Relaxed structures: Fm-3m Au(111) on Fm-3m CaO(100)

5 cells of Au(111) on 3 of CaO(100), with [1-21] along [001]; the film is strained by −1.1% and −4.8% in the plane and +3.9% along its normal. The learned potential PET-MAD placed the film on the substrate, for up to three pairs of terminations. DFT then relaxed up to 6 Å on each side of the interface, with the rest of the substrate held and the rest of the film rigid, and the same atoms of each slab alone.

The strained slab of Fm-3m Au(111) alone (Au25), relaxed in r2SCAN+rVV10:
25
Lattice="3.3892 3.3892 0 -6.7783 3.3892 0 0 0 23.04" pbc="T T F"
Au 0.384 0.946 6.55
Au -4.361 2.302 6.547
Au -1.649 2.98 6.548
Au 1.062 3.658 6.549
Au -3.683 5.013 6.548
Au -1.191 1.446 9.061
Au 1.521 2.124 9.061
Au -3.224 3.479 9.06
Au -0.513 4.157 9.06
Au -2.546 6.19 9.061
Au -2.763 1.928 11.523
Au -0.052 2.606 11.523
Au 2.659 3.284 11.523
Au -4.797 3.962 11.523
Au -2.085 4.64 11.523
Au 0.399 1.02 13.998
Au -4.346 2.376 13.998
Au -1.634 3.054 13.998
Au 1.077 3.731 13.998
Au -3.668 5.087 13.998
Au -1.178 1.48 16.539
Au 1.533 2.157 16.539
Au -3.212 3.513 16.539
Au -0.501 4.191 16.539
Au -2.534 6.224 16.539
